Relaxed structures from a DFT study of an adatom of O on free-standing monolayer MoS2 (2H) under 2% biaxial tension

They can include metastable forms and reference structures, such as a clean host or a free molecule. Learned potentials proposed many of the starting structures, and made any amorphous part.

A slab (Mo36OS72), relaxed in HSE06:
109
Lattice="19.28 0 0 -9.64 16.697 0 0 0 19" pbc="T T F"
S 0.005 1.879 7.288
S 3.216 1.857 7.306
S 6.428 1.855 7.308
S 9.639 1.855 7.308
S 12.851 1.857 7.306
S 16.063 1.879 7.289
S -1.606 4.645 7.308
S 1.609 4.645 7.307
S 4.821 4.639 7.308
S 8.034 4.638 7.309
S 11.246 4.639 7.308
S 14.459 4.645 7.307
S -3.213 7.423 7.311
S 0 7.423 7.311
S 3.212 7.422 7.31
S 6.426 7.42 7.308
S 9.641 7.42 7.308
S 12.855 7.422 7.31
S -4.817 10.203 7.311
S -1.606 10.204 7.313
S 1.604 10.203 7.311
S 4.815 10.198 7.307
S 8.034 10.201 7.306
S 11.252 10.198 7.307
S -6.42 12.983 7.308
S -3.211 12.985 7.311
S -0.002 12.985 7.311
S 3.208 12.983 7.308
S 6.409 12.971 7.288
S 9.659 12.971 7.289
S -8.01 15.761 7.288
S -4.812 15.767 7.307
S -1.606 15.768 7.311
S 1.6 15.767 7.307
S 4.797 15.761 7.289
S 8.033 15.769 7.314
Mo 0.034 0.019 8.807
Mo 6.428 0 8.837
Mo 9.639 0 8.837
Mo 16.034 0.019 8.807
Mo -1.606 2.784 8.828
Mo 1.605 2.789 8.83
Mo 4.821 2.783 8.835
Mo 8.034 2.783 8.837
Mo 11.246 2.783 8.835
Mo 14.462 2.789 8.83
Mo -3.214 5.568 8.837
Mo 0.002 5.568 8.837
Mo 3.214 5.566 8.837
Mo 6.427 5.566 8.837
Mo 9.64 5.566 8.837
Mo 12.853 5.566 8.837
Mo -4.819 8.349 8.84
Mo -1.606 8.349 8.841
Mo 1.606 8.349 8.84
Mo 4.82 8.347 8.837
Mo 8.034 8.347 8.835
Mo 11.247 8.347 8.837
Mo -6.425 11.129 8.837
Mo -3.213 11.131 8.841
Mo 0 11.131 8.841
Mo 3.212 11.129 8.837
Mo 6.421 11.13 8.83
Mo 9.646 11.13 8.83
Mo -8.032 13.914 8.828
Mo -4.817 13.914 8.837
Mo -1.606 13.913 8.84
Mo 1.604 13.914 8.837
Mo 4.819 13.913 8.828
Mo 8.034 13.876 8.807
Mo -6.422 16.693 8.83
Mo 3.209 16.692 8.83
S 8.034 15.769 10.248
S 0.003 1.854 10.355
S 3.212 1.854 10.358
S 6.426 1.856 10.365
S 9.641 1.856 10.365
S 12.855 1.854 10.358
S 16.064 1.854 10.355
S -1.606 4.635 10.362
S 1.608 4.638 10.364
S 4.821 4.637 10.365
S 8.034 4.638 10.365
S 11.247 4.637 10.365
S 14.46 4.638 10.364
S -3.213 7.42 10.368
S 0 7.42 10.368
S 3.214 7.42 10.367
S 6.428 7.421 10.365
S 9.639 7.421 10.365
S 12.853 7.42 10.367
S -4.82 10.204 10.368
S -1.606 10.204 10.369
S 1.607 10.204 10.368
S 4.82 10.203 10.364
S 8.034 10.205 10.358
S 11.247 10.203 10.364
S -6.429 12.988 10.362
S -3.213 12.987 10.368
S 0.001 12.987 10.368
S 3.216 12.988 10.362
S 6.429 12.985 10.355
S 9.638 12.985 10.355
S -8.033 15.772 10.355
S -4.819 15.77 10.364
S -1.606 15.77 10.367
S 1.606 15.77 10.364
S 4.82 15.772 10.355
O 8.034 15.77 11.712

A slab (Mo36OS72, charge -1, net moment 1 μB), relaxed in r2SCAN+rVV10:
109
Lattice="19.4144 0 0 -9.7072 16.8134 0 0 0 19" pbc="T T F"
S 3.255 1.878 7.738
S 6.494 1.873 7.71
S 9.728 1.875 7.718
S 1.621 4.687 7.734
S 4.871 4.684 7.71
S 8.113 4.682 7.717
S 11.348 4.676 7.742
S -0.014 7.462 7.738
S 3.232 7.478 7.711
S 6.49 7.484 7.718
S 9.726 7.486 7.742
S -1.635 10.263 7.736
S 1.602 10.265 7.719
S 4.842 10.268 7.718
S -3.25 13.067 7.739
S -0.014 13.065 7.719
S 3.223 13.068 7.737
S -4.836 15.871 7.735
S -1.612 15.871 7.711
S 1.609 15.87 7.718
S 16.199 1.835 7.831
S 0.025 1.851 7.836
S 12.967 1.871 7.761
S -1.618 4.631 7.795
S 14.578 4.658 7.776
S -3.24 7.457 7.76
S 12.948 7.474 7.76
S -4.867 10.276 7.76
S 8.105 10.291 7.761
S 11.324 10.292 7.777
S -6.503 13.093 7.795
S 6.451 13.069 7.774
S 9.691 13.108 7.831
S -8.09 15.906 7.836
S 4.839 15.862 7.774
S 8.134 15.902 8.06
Mo 6.498 0.003 9.249
Mo 4.887 2.819 9.249
Mo 8.107 2.809 9.246
Mo 3.254 5.622 9.249
Mo 6.488 5.613 9.246
Mo 4.851 8.401 9.248
Mo -0.004 16.811 9.248
Mo 3.304 0.016 9.292
Mo 11.331 2.805 9.271
Mo 14.569 2.801 9.325
Mo 1.667 2.851 9.292
Mo -3.23 5.602 9.31
Mo 0.009 5.61 9.288
Mo 9.72 5.61 9.266
Mo 12.951 5.603 9.294
Mo -4.85 8.406 9.294
Mo -1.621 8.403 9.279
Mo 1.614 8.403 9.256
Mo 8.097 8.407 9.272
Mo 11.33 8.411 9.294
Mo -6.468 11.212 9.31
Mo -3.238 11.205 9.279
Mo -0.011 11.2 9.259
Mo 3.216 11.19 9.258
Mo 6.438 11.176 9.279
Mo 9.711 11.213 9.325
Mo -4.842 14.013 9.288
Mo -1.62 14.006 9.256
Mo 1.594 14.001 9.258
Mo 4.816 13.987 9.3
Mo 3.194 16.798 9.279
Mo -1.594 2.795 9.37
Mo 8.013 13.908 9.396
Mo -8.081 14.033 9.37
Mo 6.347 16.796 9.396
Mo 0.144 0.082 9.475
S 3.302 1.905 10.809
S 6.5 1.878 10.78
S 9.706 1.867 10.788
S 12.919 1.861 10.821
S 1.663 4.72 10.811
S 4.878 4.687 10.78
S 8.096 4.672 10.785
S 11.322 4.668 10.811
S 14.558 4.679 10.844
S -3.229 7.479 10.829
S 0.008 7.483 10.809
S 3.241 7.477 10.786
S 6.472 7.469 10.788
S 9.706 7.468 10.811
S 12.945 7.472 10.827
S 4.82 10.24 10.798
S -4.842 10.274 10.829
S -1.617 10.273 10.807
S 1.605 10.263 10.793
S 8.072 10.255 10.821
S 11.333 10.265 10.844
S 3.185 13.046 10.805
S -3.221 13.076 10.809
S -0.015 13.068 10.793
S -4.787 15.89 10.811
S -1.609 15.879 10.786
S 1.574 15.865 10.798
S 16.171 1.867 10.895
S 0.115 2.01 10.888
S -1.603 4.697 10.855
S 6.371 12.962 10.868
S -6.439 13.073 10.855
S 9.704 13.068 10.895
S 4.707 15.847 10.867
S -7.908 15.905 10.888
S 7.571 15.577 11.134
O 8.924 16.358 11.29

A slab (Mo36OS72, charge -1, net moment 1 μB), relaxed in r2SCAN+rVV10:
109
Lattice="19.4144 0 0 -9.7072 16.8134 0 0 0 19" pbc="T T F"
S 0.006 1.894 7.278
S 3.238 1.87 7.297
S 6.473 1.867 7.3
S 9.707 1.868 7.3
S 12.94 1.869 7.297
S 16.175 1.891 7.279
S -1.618 4.678 7.299
S 1.62 4.676 7.298
S 4.855 4.671 7.3
S 8.089 4.67 7.3
S 11.325 4.67 7.3
S 14.56 4.677 7.298
S -3.235 7.474 7.302
S 0.001 7.475 7.302
S 3.234 7.473 7.301
S 6.471 7.47 7.3
S 9.709 7.471 7.3
S 12.944 7.473 7.302
S -4.85 10.273 7.302
S -1.618 10.274 7.304
S 1.616 10.272 7.302
S 4.849 10.269 7.298
S 8.088 10.272 7.298
S 11.33 10.268 7.299
S -6.465 13.073 7.299
S -3.233 13.074 7.302
S -0.001 13.075 7.302
S 3.229 13.073 7.3
S 6.454 13.061 7.281
S 9.726 13.062 7.281
S -8.065 15.869 7.279
S -4.845 15.877 7.298
S -1.618 15.878 7.302
S 1.611 15.876 7.298
S 4.832 15.871 7.28
S 8.089 15.879 7.307
Mo 0.037 0.022 8.801
Mo 6.473 0 8.834
Mo 9.707 -0.001 8.834
Mo 16.143 0.021 8.803
Mo -1.617 2.803 8.825
Mo 1.617 2.808 8.827
Mo 4.855 2.802 8.832
Mo 8.09 2.802 8.834
Mo 11.325 2.802 8.832
Mo 14.563 2.807 8.827
Mo -3.236 5.606 8.834
Mo 0.002 5.606 8.834
Mo 3.237 5.605 8.834
Mo 6.472 5.604 8.834
Mo 9.708 5.603 8.834
Mo 12.943 5.604 8.834
Mo -4.853 8.406 8.837
Mo -1.618 8.406 8.837
Mo 1.618 8.406 8.837
Mo 4.853 8.405 8.834
Mo 8.09 8.405 8.832
Mo 11.326 8.405 8.834
Mo -6.469 11.206 8.834
Mo -3.235 11.208 8.837
Mo 0 11.208 8.837
Mo 3.235 11.206 8.835
Mo 6.465 11.207 8.828
Mo 9.713 11.207 8.828
Mo -8.087 14.01 8.825
Mo -4.85 14.01 8.834
Mo -1.617 14.01 8.837
Mo 1.616 14.01 8.834
Mo 4.853 14.01 8.826
Mo 8.089 13.97 8.805
Mo -6.467 16.809 8.827
Mo 3.232 16.808 8.827
S 8.094 15.884 10.246
S 0.003 1.866 10.357
S 3.234 1.868 10.361
S 6.471 1.867 10.367
S 9.709 1.868 10.367
S 12.944 1.867 10.361
S 16.178 1.865 10.358
S -1.618 4.667 10.364
S 1.619 4.669 10.367
S 4.855 4.669 10.367
S 8.089 4.67 10.367
S 11.325 4.668 10.367
S 14.562 4.67 10.367
S -3.235 7.471 10.37
S 0.001 7.472 10.37
S 3.236 7.472 10.369
S 6.472 7.471 10.367
S 9.707 7.472 10.367
S 12.942 7.472 10.369
S -4.852 10.274 10.37
S -1.618 10.274 10.371
S 1.618 10.273 10.371
S 4.854 10.273 10.368
S 8.088 10.276 10.362
S 11.326 10.273 10.367
S -6.474 13.078 10.364
S -3.235 13.076 10.37
S 0.001 13.077 10.371
S 3.238 13.078 10.365
S 6.474 13.075 10.359
S 9.707 13.076 10.358
S -8.091 15.881 10.357
S -4.852 15.879 10.366
S -1.618 15.88 10.369
S 1.618 15.878 10.367
S 4.856 15.882 10.359
O 8.099 15.893 11.722

A slab (Mo36OS72, charge -2), relaxed in r2SCAN+rVV10:
109
Lattice="19.4144 0 0 -9.7072 16.8134 0 0 0 19" pbc="T T F"
S 0.007 1.891 7.279
S 3.241 1.868 7.295
S 6.476 1.867 7.297
S 9.71 1.866 7.298
S 12.945 1.867 7.298
S 16.179 1.889 7.282
S -1.615 4.676 7.298
S 1.623 4.676 7.296
S 4.857 4.67 7.297
S 8.093 4.669 7.297
S 11.328 4.669 7.298
S 14.563 4.675 7.298
S -3.232 7.473 7.3
S 0.003 7.474 7.3
S 3.238 7.472 7.299
S 6.474 7.47 7.297
S 9.711 7.47 7.298
S 12.947 7.471 7.3
S -4.848 10.272 7.3
S -1.614 10.273 7.301
S 1.619 10.273 7.3
S 4.852 10.269 7.297
S 8.092 10.271 7.296
S 11.333 10.268 7.297
S -6.462 13.072 7.297
S -3.23 13.074 7.3
S 0.002 13.074 7.3
S 3.233 13.072 7.299
S 6.456 13.061 7.281
S 9.729 13.061 7.28
S -8.063 15.869 7.279
S -4.843 15.876 7.296
S -1.614 15.877 7.299
S 1.615 15.876 7.298
S 4.836 15.869 7.282
S 8.093 15.878 7.312
Mo 0.042 0.021 8.802
Mo 6.476 -0.001 8.829
Mo 9.709 -0.001 8.83
Mo 16.146 0.02 8.805
Mo -1.614 2.803 8.823
Mo 1.62 2.807 8.823
Mo 4.858 2.801 8.827
Mo 8.093 2.801 8.829
Mo 11.328 2.801 8.829
Mo 14.566 2.806 8.826
Mo -3.233 5.606 8.831
Mo 0.004 5.606 8.83
Mo 3.24 5.604 8.829
Mo 6.475 5.603 8.828
Mo 9.71 5.603 8.829
Mo 12.946 5.604 8.83
Mo -4.85 8.405 8.832
Mo -1.614 8.406 8.832
Mo 1.621 8.405 8.832
Mo 4.856 8.404 8.83
Mo 8.093 8.404 8.828
Mo 11.329 8.404 8.83
Mo -6.466 11.205 8.83
Mo -3.232 11.207 8.832
Mo 0.003 11.207 8.833
Mo 3.237 11.205 8.831
Mo 6.469 11.206 8.824
Mo 9.716 11.206 8.824
Mo -8.084 14.009 8.822
Mo -4.847 14.009 8.829
Mo -1.614 14.009 8.832
Mo 1.619 14.009 8.831
Mo 4.855 14.008 8.824
Mo 8.093 13.966 8.803
Mo -6.463 16.808 8.823
Mo 3.235 16.808 8.826
S 8.097 15.878 10.243
S 0.006 1.866 10.353
S 3.239 1.866 10.354
S 6.474 1.868 10.359
S 9.71 1.868 10.361
S 12.947 1.866 10.357
S 16.182 1.866 10.355
S -1.614 4.667 10.359
S 1.623 4.67 10.36
S 4.857 4.668 10.359
S 8.092 4.669 10.36
S 11.328 4.669 10.361
S 14.564 4.67 10.361
S -3.232 7.471 10.364
S 0.004 7.471 10.363
S 3.24 7.47 10.362
S 6.476 7.471 10.36
S 9.709 7.471 10.36
S 12.946 7.471 10.362
S -4.85 10.273 10.363
S -1.615 10.273 10.364
S 1.621 10.273 10.364
S 4.856 10.272 10.361
S 8.093 10.274 10.355
S 11.329 10.272 10.36
S -6.469 13.077 10.358
S -3.232 13.076 10.363
S 0.003 13.075 10.364
S 3.24 13.076 10.359
S 6.477 13.074 10.355
S 9.71 13.074 10.353
S -8.085 15.88 10.352
S -4.849 15.878 10.359
S -1.615 15.878 10.362
S 1.62 15.878 10.362
S 4.857 15.879 10.355
O 8.104 15.877 11.721

A slab (Mo36OS72, charge -2, net moment 2 μB), relaxed in r2SCAN+rVV10:
109
Lattice="19.4144 0 0 -9.7072 16.8134 0 0 0 19" pbc="T T F"
S 6.495 1.876 7.719
S 9.73 1.876 7.727
S 1.622 4.692 7.744
S 4.873 4.686 7.719
S 8.115 4.685 7.725
S -0.014 7.464 7.747
S 3.233 7.48 7.719
S 6.49 7.487 7.727
S -1.635 10.264 7.744
S 1.599 10.266 7.726
S 4.839 10.267 7.726
S -3.25 13.068 7.747
S -0.016 13.064 7.727
S 3.218 13.066 7.745
S -4.832 15.871 7.744
S -1.612 15.872 7.719
S 1.605 15.869 7.726
S 16.204 1.836 7.846
S 0.03 1.861 7.846
S 3.259 1.881 7.751
S 12.969 1.871 7.771
S -1.615 4.635 7.806
S 11.349 4.679 7.751
S 14.579 4.657 7.787
S -3.241 7.459 7.77
S 9.727 7.488 7.751
S 12.95 7.476 7.769
S -4.868 10.277 7.77
S 8.105 10.295 7.771
S 11.323 10.296 7.787
S -6.5 13.096 7.806
S 6.442 13.066 7.783
S 9.692 13.114 7.846
S -8.08 15.908 7.846
S 4.83 15.858 7.783
S 8.148 15.912 8.098
Mo 3.312 0.016 9.303
Mo 6.5 0.006 9.256
Mo 4.889 2.822 9.257
Mo 8.109 2.812 9.252
Mo 11.333 2.807 9.279
Mo 14.568 2.801 9.333
Mo 1.671 2.859 9.303
Mo -3.228 5.605 9.319
Mo 0.009 5.616 9.297
Mo 3.255 5.626 9.256
Mo 6.49 5.615 9.252
Mo 9.721 5.612 9.273
Mo 12.952 5.607 9.301
Mo -4.851 8.408 9.301
Mo -1.621 8.406 9.286
Mo 1.613 8.405 9.262
Mo 4.85 8.402 9.254
Mo 8.098 8.411 9.279
Mo 11.332 8.413 9.301
Mo -6.467 11.215 9.319
Mo -3.237 11.206 9.286
Mo -0.013 11.201 9.265
Mo 3.212 11.19 9.264
Mo 6.434 11.175 9.286
Mo 9.71 11.215 9.333
Mo -4.838 14.012 9.297
Mo -1.621 14.007 9.262
Mo 1.59 13.999 9.264
Mo 4.807 13.983 9.308
Mo -0.005 16.811 9.254
Mo 3.189 16.797 9.286
Mo -1.583 2.803 9.381
Mo 8.001 13.898 9.405
Mo -8.071 14.04 9.381
Mo 6.331 16.793 9.405
Mo 0.179 0.103 9.492
S 3.307 1.909 10.815
S 6.502 1.881 10.785
S 9.707 1.868 10.792
S 12.92 1.86 10.827
S 1.664 4.729 10.818
S 4.88 4.69 10.785
S 8.098 4.675 10.79
S 11.323 4.671 10.816
S -3.229 7.483 10.835
S 0.008 7.487 10.815
S 3.242 7.48 10.791
S 6.472 7.472 10.792
S 9.707 7.47 10.816
S 12.947 7.474 10.834
S 4.816 10.239 10.802
S -4.841 10.274 10.835
S -1.616 10.275 10.813
S 1.601 10.264 10.797
S 8.071 10.258 10.827
S 11.332 10.269 10.85
S 3.179 13.044 10.811
S -3.219 13.076 10.815
S -0.017 13.067 10.797
S -4.779 15.889 10.818
S -1.608 15.88 10.791
S 1.569 15.864 10.803
S 16.175 1.868 10.898
S 0.122 2.024 10.905
S -1.6 4.704 10.862
S 14.56 4.678 10.85
S 6.362 12.96 10.875
S -6.433 13.075 10.862
S 9.705 13.073 10.898
S 4.698 15.842 10.875
S -7.893 15.906 10.905
S 7.575 15.581 11.133
O 8.93 16.363 11.281

A slab (Mo36OS72, charge -2, net moment 2 μB), relaxed in r2SCAN+rVV10:
109
Lattice="19.4144 0 0 -9.7072 16.8134 0 0 0 19" pbc="T T F"
S 0.005 1.892 7.28
S 3.239 1.869 7.296
S 6.474 1.868 7.298
S 9.707 1.868 7.298
S 12.942 1.869 7.297
S 16.176 1.892 7.28
S -1.617 4.678 7.298
S 1.62 4.677 7.297
S 4.855 4.671 7.298
S 8.09 4.67 7.298
S 11.326 4.671 7.298
S 14.56 4.677 7.297
S -3.235 7.475 7.301
S 0.001 7.475 7.301
S 3.235 7.473 7.3
S 6.472 7.472 7.298
S 9.709 7.472 7.298
S 12.945 7.473 7.3
S -4.85 10.274 7.301
S -1.617 10.275 7.302
S 1.616 10.274 7.301
S 4.849 10.27 7.297
S 8.09 10.273 7.297
S 11.331 10.27 7.297
S -6.464 13.073 7.298
S -3.233 13.075 7.301
S -0.001 13.075 7.301
S 3.23 13.073 7.298
S 6.454 13.062 7.28
S 9.727 13.062 7.28
S -8.066 15.87 7.28
S -4.846 15.877 7.297
S -1.617 15.878 7.3
S 1.612 15.877 7.297
S 4.832 15.871 7.28
S 8.09 15.879 7.311
Mo 0.039 0.022 8.802
Mo 6.474 0 8.83
Mo 9.707 0 8.831
Mo 16.142 0.022 8.803
Mo -1.617 2.805 8.823
Mo 1.617 2.808 8.824
Mo 4.855 2.803 8.828
Mo 8.09 2.802 8.83
Mo 11.325 2.803 8.828
Mo 14.563 2.808 8.824
Mo -3.236 5.607 8.831
Mo 0.002 5.607 8.831
Mo 3.237 5.605 8.83
Mo 6.473 5.604 8.83
Mo 9.708 5.604 8.83
Mo 12.943 5.605 8.83
Mo -4.852 8.407 8.833
Mo -1.617 8.407 8.833
Mo 1.618 8.407 8.833
Mo 4.854 8.405 8.831
Mo 8.09 8.405 8.828
Mo 11.327 8.405 8.83
Mo -6.468 11.207 8.831
Mo -3.234 11.208 8.833
Mo 0 11.208 8.833
Mo 3.235 11.207 8.831
Mo 6.466 11.207 8.824
Mo 9.714 11.207 8.824
Mo -8.086 14.01 8.822
Mo -4.85 14.01 8.831
Mo -1.617 14.011 8.833
Mo 1.616 14.01 8.831
Mo 4.853 14.01 8.823
Mo 8.091 13.967 8.803
Mo -6.466 16.809 8.824
Mo 3.232 16.809 8.824
S 8.092 15.88 10.242
S 0.002 1.867 10.353
S 3.236 1.867 10.355
S 6.472 1.869 10.361
S 9.708 1.869 10.361
S 12.945 1.868 10.355
S 16.178 1.868 10.354
S -1.617 4.669 10.359
S 1.619 4.671 10.361
S 4.855 4.669 10.361
S 8.09 4.67 10.361
S 11.325 4.67 10.361
S 14.561 4.671 10.361
S -3.235 7.473 10.364
S 0.001 7.473 10.364
S 3.237 7.472 10.363
S 6.473 7.472 10.361
S 9.707 7.472 10.361
S 12.943 7.472 10.363
S -4.853 10.275 10.364
S -1.617 10.275 10.365
S 1.619 10.275 10.364
S 4.854 10.274 10.361
S 8.09 10.276 10.355
S 11.327 10.273 10.361
S -6.472 13.078 10.359
S -3.235 13.077 10.364
S 0.001 13.077 10.364
S 3.238 13.078 10.359
S 6.474 13.076 10.354
S 9.707 13.076 10.354
S -8.088 15.881 10.353
S -4.852 15.879 10.361
S -1.617 15.88 10.363
S 1.617 15.879 10.361
S 4.854 15.881 10.354
O 8.094 15.881 11.72

A slab (Mo36OS72), relaxed in rev-vdW-DF2:
109
Lattice="19.4005 0 0 -9.7003 16.8013 0 0 0 19" pbc="T T F"
S 0.005 1.892 7.259
S 3.236 1.868 7.277
S 6.468 1.867 7.279
S 9.699 1.867 7.279
S 12.931 1.868 7.277
S 16.163 1.892 7.259
S -1.617 4.675 7.279
S 1.619 4.675 7.278
S 4.851 4.668 7.279
S 8.084 4.667 7.28
S 11.317 4.668 7.28
S 14.549 4.675 7.278
S -3.233 7.47 7.283
S 0 7.47 7.282
S 3.232 7.468 7.282
S 6.466 7.466 7.279
S 9.701 7.466 7.28
S 12.935 7.468 7.282
S -4.847 10.266 7.282
S -1.617 10.267 7.284
S 1.614 10.266 7.282
S 4.845 10.262 7.278
S 8.084 10.265 7.277
S 11.323 10.262 7.278
S -6.459 13.063 7.279
S -3.231 13.066 7.282
S -0.002 13.066 7.282
S 3.226 13.064 7.278
S 6.448 13.052 7.259
S 9.72 13.052 7.259
S -8.059 15.859 7.258
S -4.842 15.866 7.277
S -1.617 15.867 7.281
S 1.609 15.866 7.277
S 4.827 15.859 7.259
S 8.084 15.868 7.288
Mo 0.038 0.021 8.795
Mo 6.468 0 8.827
Mo 9.699 0 8.827
Mo 16.13 0.022 8.796
Mo -1.617 2.803 8.818
Mo 1.616 2.807 8.82
Mo 4.851 2.801 8.825
Mo 8.084 2.8 8.827
Mo 11.316 2.801 8.825
Mo 14.551 2.807 8.82
Mo -3.235 5.603 8.828
Mo 0.002 5.603 8.827
Mo 3.234 5.601 8.827
Mo 6.467 5.601 8.827
Mo 9.7 5.6 8.827
Mo 12.933 5.601 8.828
Mo -4.85 8.401 8.83
Mo -1.617 8.401 8.831
Mo 1.616 8.401 8.83
Mo 4.85 8.4 8.827
Mo 8.084 8.399 8.825
Mo 11.317 8.4 8.828
Mo -6.465 11.198 8.827
Mo -3.233 11.201 8.831
Mo 0 11.201 8.831
Mo 3.232 11.198 8.827
Mo 6.461 11.199 8.82
Mo 9.706 11.199 8.82
Mo -8.081 14 8.818
Mo -4.847 14.001 8.827
Mo -1.617 14.001 8.83
Mo 1.614 14.001 8.827
Mo 4.848 14 8.817
Mo 8.084 13.958 8.796
Mo -6.462 16.797 8.82
Mo 3.228 16.797 8.82
S 8.085 15.868 10.255
S 0.003 1.866 10.364
S 3.233 1.866 10.367
S 6.466 1.868 10.373
S 9.701 1.868 10.373
S 12.935 1.866 10.367
S 16.165 1.866 10.364
S -1.617 4.665 10.371
S 1.617 4.668 10.373
S 4.851 4.666 10.374
S 8.084 4.667 10.374
S 11.317 4.666 10.374
S 14.55 4.668 10.374
S -3.233 7.467 10.378
S 0 7.467 10.377
S 3.234 7.467 10.376
S 6.468 7.467 10.374
S 9.699 7.467 10.374
S 12.933 7.467 10.376
S -4.85 10.268 10.377
S -1.617 10.268 10.378
S 1.617 10.267 10.377
S 4.85 10.267 10.373
S 8.084 10.269 10.367
S 11.317 10.267 10.373
S -6.469 13.069 10.371
S -3.233 13.068 10.377
S 0 13.068 10.377
S 3.235 13.069 10.37
S 6.469 13.066 10.364
S 9.699 13.066 10.364
S -8.083 15.87 10.364
S -4.849 15.868 10.373
S -1.617 15.869 10.375
S 1.616 15.868 10.373
S 4.85 15.87 10.363
O 8.086 15.869 11.742
